Relaxed structures from a DFT study of CH2CCHC(CH2)O adsorbed on Si-terminated PtSi(011) (axes b < a < c)

They can include metastable forms and reference structures, such as a clean host or a free molecule. Learned potentials proposed many of the starting structures, and made any amorphous part.

A slab (C5H5OPt48Si48), relaxed in rev-vdW-DF2 with the first 48 atoms held:
107
Lattice="13.2958 0 0 -5.9615 11.8844 0 0 0 25" pbc="T T F"
Si 6.135 1.099 6
Si 12.101 1.52 6
Si 1.321 4.07 6
Si 7.286 4.491 6
Si -3.494 7.041 6
Si 2.472 7.462 6
Si 4.988 10.012 6
Si -2.342 10.433 6
Pt 3.877 0.831 6.859
Pt 8.06 2.352 6.859
Pt -0.938 3.802 6.859
Pt 3.245 5.323 6.859
Pt 7.544 6.773 6.859
Pt -1.569 8.294 6.859
Pt 2.729 9.744 6.859
Pt 6.912 11.265 6.859
Pt 10.164 0.376 7.21
Pt 1.167 1.826 7.21
Pt 5.35 3.347 7.21
Pt 9.648 4.797 7.21
Pt 0.535 6.318 7.21
Pt 4.834 7.768 7.21
Pt -4.279 9.289 7.21
Pt 0.019 10.739 7.21
Si 7.906 0.108 8.069
Si 10.422 2.658 8.069
Si 3.091 3.079 8.069
Si 5.607 5.629 8.069
Si -1.723 6.051 8.069
Si 0.793 8.601 8.069
Si 6.758 9.022 8.069
Si -4.021 11.572 8.069
Si 4.608 0.151 9.099
Si 7.124 2.701 9.099
Si -0.206 3.122 9.099
Si 2.31 5.672 9.099
Si 8.275 6.093 9.099
Si -2.505 8.643 9.099
Si 3.461 9.065 9.099
Si 5.977 11.615 9.099
Pt 0.567 0.984 9.958
Pt 4.866 2.433 9.958
Pt 9.049 3.955 9.958
Pt 0.051 5.405 9.958
Pt 4.234 6.926 9.958
Pt 8.533 8.376 9.958
Pt -0.58 9.897 9.958
Pt 3.719 11.347 9.958
Pt 1.521 7.886 10.214
Pt 5.828 9.39 10.223
Pt 6.937 0.503 10.295
Pt 11.157 1.965 10.289
Pt 2.143 3.442 10.268
Pt 6.367 4.931 10.296
Pt -2.687 6.417 10.264
Pt -3.264 10.874 10.255
Si 1.701 10.217 10.992
Si 2.85 1.294 11.124
Si -1.986 4.277 11.129
Si 4.144 4.58 11.144
Si 6.555 7.228 11.112
Si -0.721 7.591 11.123
Si 7.804 10.558 11.12
Si 8.928 1.665 11.158
Si 3.213 7.117 12.205
Si 4.404 10.607 12.233
Si -0.464 1.231 12.297
Si 5.543 1.68 12.326
Si 7.98 4.228 12.328
Si 0.685 4.586 12.283
Si 9.162 7.597 12.33
Si -1.589 10.14 12.314
Pt 5.217 8.405 12.865
Pt 1.538 2.427 13.023
Pt 9.984 5.432 13.046
Pt 0.868 6.908 12.978
Pt 2.452 9.313 12.992
Pt -3.907 9.902 13.062
Pt 0.407 11.309 13.066
Pt 3.592 0.434 13.209
Pt 10.496 0.944 13.166
Pt -1.281 3.376 13.208
Pt 5.66 3.972 13.168
Pt 2.998 4.883 13.208
Pt 6.692 10.83 13.2
Pt 7.842 1.928 13.271
Pt 7.168 6.412 13.288
Pt -1.783 7.87 13.267
Si -1.015 5.679 14.145
Si 0.257 9.063 14.129
Si 2.606 11.56 14.125
Si 1.299 0.189 14.168
Si 3.784 2.722 14.186
Si 9.752 3.192 14.178
Si 4.79 6.346 14.181
Si 7.433 8.689 14.173
H 4.51 9.203 15.46
C 3.587 8.631 15.61
C 3.782 7.164 15.664
C 2.473 9.439 15.729
O 2.694 10.828 15.662
C 1.031 9.057 15.925
H 0.932 8.034 16.314
H 3.451 5.297 16.641
C 3.278 6.376 16.632
H 0.534 9.766 16.602
H 2.689 6.783 17.46

A slab (C5H5OPt48Si48), relaxed in rev-vdW-DF2 with the first 48 atoms held:
107
Lattice="13.2958 0 0 -5.9615 11.8844 0 0 0 25" pbc="T T F"
Si 6.135 1.099 6
Si 12.101 1.52 6
Si 1.321 4.07 6
Si 7.286 4.491 6
Si -3.494 7.041 6
Si 2.472 7.462 6
Si 4.988 10.012 6
Si -2.342 10.433 6
Pt 3.877 0.831 6.859
Pt 8.06 2.352 6.859
Pt -0.938 3.802 6.859
Pt 3.245 5.323 6.859
Pt 7.544 6.773 6.859
Pt -1.569 8.294 6.859
Pt 2.729 9.744 6.859
Pt 6.912 11.265 6.859
Pt 10.164 0.376 7.21
Pt 1.167 1.826 7.21
Pt 5.35 3.347 7.21
Pt 9.648 4.797 7.21
Pt 0.535 6.318 7.21
Pt 4.834 7.768 7.21
Pt -4.279 9.289 7.21
Pt 0.019 10.739 7.21
Si 7.906 0.108 8.069
Si 10.422 2.658 8.069
Si 3.091 3.079 8.069
Si 5.607 5.629 8.069
Si -1.723 6.051 8.069
Si 0.793 8.601 8.069
Si 6.758 9.022 8.069
Si -4.021 11.572 8.069
Si 4.608 0.151 9.099
Si 7.124 2.701 9.099
Si -0.206 3.122 9.099
Si 2.31 5.672 9.099
Si 8.275 6.093 9.099
Si -2.505 8.643 9.099
Si 3.461 9.065 9.099
Si 5.977 11.615 9.099
Pt 0.567 0.984 9.958
Pt 4.866 2.433 9.958
Pt 9.049 3.955 9.958
Pt 0.051 5.405 9.958
Pt 4.234 6.926 9.958
Pt 8.533 8.376 9.958
Pt -0.58 9.897 9.958
Pt 3.719 11.347 9.958
Pt 6.964 0.46 10.226
Pt 11.171 1.968 10.267
Pt 2.131 3.437 10.261
Pt 6.361 4.941 10.269
Pt -2.687 6.413 10.264
Pt 1.56 7.926 10.263
Pt 5.806 9.382 10.264
Pt -3.264 10.878 10.258
Si 2.84 1.292 11.11
Si 8.93 1.642 11.117
Si -1.981 4.27 11.115
Si 4.127 4.612 11.117
Si 6.515 7.243 11.127
Si -0.71 7.63 11.064
Si 7.802 10.549 11.116
Si 1.683 10.211 11.187
Si -0.454 1.19 12.283
Si 5.509 1.701 12.282
Si 8.065 4.223 12.293
Si 0.715 4.547 12.273
Si 3.218 7.176 12.268
Si 9.218 7.567 12.294
Si 4.321 10.51 12.316
Si -1.52 10.124 12.375
Pt 0.881 6.848 12.892
Pt 0.391 11.463 12.937
Pt 10.501 0.94 13.039
Pt 5.184 8.353 13.043
Pt -3.892 9.883 13.026
Pt 1.525 2.399 13.05
Pt 5.726 3.977 13.064
Pt 10.052 5.387 13.105
Pt 3.555 0.429 13.187
Pt 7.85 1.971 13.212
Pt -1.256 3.36 13.197
Pt 3.02 4.863 13.196
Pt 7.254 6.381 13.211
Pt -1.759 7.849 13.156
Pt 6.667 10.787 13.185
Pt 2.318 9.313 13.319
Si -0.977 5.679 14.092
Si 2.561 11.622 14.068
Si 1.287 0.128 14.164
Si 3.805 2.708 14.162
Si 9.784 3.147 14.174
Si 4.948 6.124 14.159
Si 7.495 8.662 14.157
Si 0.317 8.543 14.635
O -0.165 9.941 15.504
C -0.441 5.938 15.916
H 0.535 5.442 16.045
C -0.357 7.425 16.009
H -1.166 5.495 16.618
C -0.924 9.655 16.611
C -1.021 8.232 16.881
H -1.401 11.688 17.003
C -1.514 10.649 17.308
H -1.633 7.881 17.718
H -2.108 10.415 18.189

A slab (C5H5OPt48Si48), relaxed in rev-vdW-DF2 with the first 48 atoms held:
107
Lattice="13.2958 0 0 -5.9615 11.8844 0 0 0 25" pbc="T T F"
Si 6.135 1.099 6
Si 12.101 1.52 6
Si 1.321 4.07 6
Si 7.286 4.491 6
Si -3.494 7.041 6
Si 2.472 7.462 6
Si 4.988 10.012 6
Si -2.342 10.433 6
Pt 3.877 0.831 6.859
Pt 8.06 2.352 6.859
Pt -0.938 3.802 6.859
Pt 3.245 5.323 6.859
Pt 7.544 6.773 6.859
Pt -1.569 8.294 6.859
Pt 2.729 9.744 6.859
Pt 6.912 11.265 6.859
Pt 10.164 0.376 7.21
Pt 1.167 1.826 7.21
Pt 5.35 3.347 7.21
Pt 9.648 4.797 7.21
Pt 0.535 6.318 7.21
Pt 4.834 7.768 7.21
Pt -4.279 9.289 7.21
Pt 0.019 10.739 7.21
Si 7.906 0.108 8.069
Si 10.422 2.658 8.069
Si 3.091 3.079 8.069
Si 5.607 5.629 8.069
Si -1.723 6.051 8.069
Si 0.793 8.601 8.069
Si 6.758 9.022 8.069
Si -4.021 11.572 8.069
Si 4.608 0.151 9.099
Si 7.124 2.701 9.099
Si -0.206 3.122 9.099
Si 2.31 5.672 9.099
Si 8.275 6.093 9.099
Si -2.505 8.643 9.099
Si 3.461 9.065 9.099
Si 5.977 11.615 9.099
Pt 0.567 0.984 9.958
Pt 4.866 2.433 9.958
Pt 9.049 3.955 9.958
Pt 0.051 5.405 9.958
Pt 4.234 6.926 9.958
Pt 8.533 8.376 9.958
Pt -0.58 9.897 9.958
Pt 3.719 11.347 9.958
Pt -3.26 10.893 10.212
Pt 6.957 0.469 10.28
Pt 11.165 1.949 10.261
Pt 2.144 3.437 10.26
Pt 6.363 4.931 10.261
Pt -2.655 6.457 10.284
Pt 1.525 7.91 10.281
Pt 5.8 9.395 10.294
Si -1.931 4.263 11
Si 2.869 1.291 11.112
Si 4.139 4.599 11.127
Si 6.483 7.242 11.1
Si 1.72 10.206 11.128
Si 7.784 10.58 11.099
Si 8.95 1.608 11.156
Si -0.715 7.639 11.292
Si 9.244 7.54 12.209
Si -0.393 1.161 12.293
Si 5.589 1.605 12.305
Si 8.029 4.123 12.275
Si 0.794 4.592 12.253
Si 3.288 7.146 12.311
Si -1.529 10.063 12.318
Si 4.434 10.524 12.319
Pt 10.047 5.301 12.863
Pt -3.857 9.891 12.858
Pt 1.583 2.401 13.039
Pt 10.573 0.935 13.115
Pt -1.179 3.357 13.059
Pt 5.75 3.905 13.054
Pt 7.256 6.321 13.132
Pt 0.905 6.905 13.067
Pt 5.266 8.331 13.141
Pt 0.436 11.298 13.066
Pt 3.619 0.396 13.18
Pt 3.065 4.848 13.219
Pt 2.476 9.304 13.207
Pt 7.908 1.878 13.3
Pt 6.761 10.788 13.259
Pt -1.976 7.789 13.694
Si -0.943 5.618 14.032
Si 9.899 3.161 14.121
Si 7.66 8.611 14.054
Si 1.359 0.144 14.151
Si 3.843 2.673 14.186
Si 4.997 6.076 14.192
Si 0.163 9.046 14.18
Si 2.716 11.572 14.217
C -3.34 7.383 15.295
C 8.853 8.34 15.598
O 10.112 3.727 15.769
C 9.72 6.087 15.784
H -4.07 9.361 15.781
C 10.6 4.991 15.871
C -1.251 5.156 15.92
H 8.697 5.862 16.123
H -0.713 4.235 16.17
H -0.916 6.018 16.509
H 8.26 8.002 16.466

A slab (C5H5OPt48Si48), relaxed in rev-vdW-DF2 with the first 48 atoms held:
107
Lattice="13.2958 0 0 -5.9615 11.8844 0 0 0 25" pbc="T T F"
Si 6.135 1.099 6
Si 12.101 1.52 6
Si 1.321 4.07 6
Si 7.286 4.491 6
Si -3.494 7.041 6
Si 2.472 7.462 6
Si 4.988 10.012 6
Si -2.342 10.433 6
Pt 3.877 0.831 6.859
Pt 8.06 2.352 6.859
Pt -0.938 3.802 6.859
Pt 3.245 5.323 6.859
Pt 7.544 6.773 6.859
Pt -1.569 8.294 6.859
Pt 2.729 9.744 6.859
Pt 6.912 11.265 6.859
Pt 10.164 0.376 7.21
Pt 1.167 1.826 7.21
Pt 5.35 3.347 7.21
Pt 9.648 4.797 7.21
Pt 0.535 6.318 7.21
Pt 4.834 7.768 7.21
Pt -4.279 9.289 7.21
Pt 0.019 10.739 7.21
Si 7.906 0.108 8.069
Si 10.422 2.658 8.069
Si 3.091 3.079 8.069
Si 5.607 5.629 8.069
Si -1.723 6.051 8.069
Si 0.793 8.601 8.069
Si 6.758 9.022 8.069
Si -4.021 11.572 8.069
Si 4.608 0.151 9.099
Si 7.124 2.701 9.099
Si -0.206 3.122 9.099
Si 2.31 5.672 9.099
Si 8.275 6.093 9.099
Si -2.505 8.643 9.099
Si 3.461 9.065 9.099
Si 5.977 11.615 9.099
Pt 0.567 0.984 9.958
Pt 4.866 2.433 9.958
Pt 9.049 3.955 9.958
Pt 0.051 5.405 9.958
Pt 4.234 6.926 9.958
Pt 8.533 8.376 9.958
Pt -0.58 9.897 9.958
Pt 3.719 11.347 9.958
Pt 2.16 3.458 10.219
Pt 6.344 4.941 10.237
Pt 1.542 7.917 10.249
Pt 6.945 0.477 10.259
Pt 11.161 1.956 10.258
Pt -2.685 6.421 10.279
Pt 5.802 9.377 10.264
Pt -3.264 10.871 10.262
Si 2.946 1.28 11.092
Si 8.93 1.632 11.12
Si -1.98 4.271 11.099
Si 6.522 7.229 11.113
Si -0.702 7.603 11.12
Si 1.695 10.221 11.118
Si 7.793 10.544 11.101
Si 4.136 4.585 11.19
Si -0.525 1.167 12.266
Si 8.134 4.192 12.301
Si 0.718 4.614 12.257
Si 3.224 7.082 12.306
Si 9.238 7.59 12.277
Si -1.591 10.16 12.302
Si 4.366 10.516 12.287
Si 5.502 1.697 12.427
Pt 1.461 2.369 12.736
Pt 10.511 0.935 13.048
Pt 5.861 3.993 12.987
Pt 0.883 6.918 12.968
Pt 5.199 8.314 13.031
Pt 0.401 11.347 13.034
Pt -3.911 9.89 13.075
Pt 7.86 1.881 13.215
Pt -1.282 3.385 13.169
Pt 10.052 5.411 13.152
Pt 7.325 6.411 13.199
Pt -1.789 7.883 13.238
Pt 2.418 9.3 13.184
Pt 6.679 10.765 13.195
Pt 3.597 0.46 13.256
Pt 3.087 4.742 13.296
Si 1.313 0.158 14.058
Si -0.96 5.699 14.116
Si 5.036 6.027 14.07
Si 9.773 3.124 14.184
Si 7.506 8.656 14.18
Si 0.151 9.09 14.156
Si 2.651 11.593 14.183
Si 3.036 2.562 14.565
O 1.962 5.075 15.653
C 1.56 2.222 15.769
C 1.201 0.774 15.878
C -0.374 5.469 15.949
C 0.847 4.593 15.956
C 0.671 3.174 16.196
H 0.199 0.619 16.307
H -0.133 6.482 16.305
H 1.934 0.178 16.444
H -1.211 5.044 16.523
H -0.272 2.857 16.658
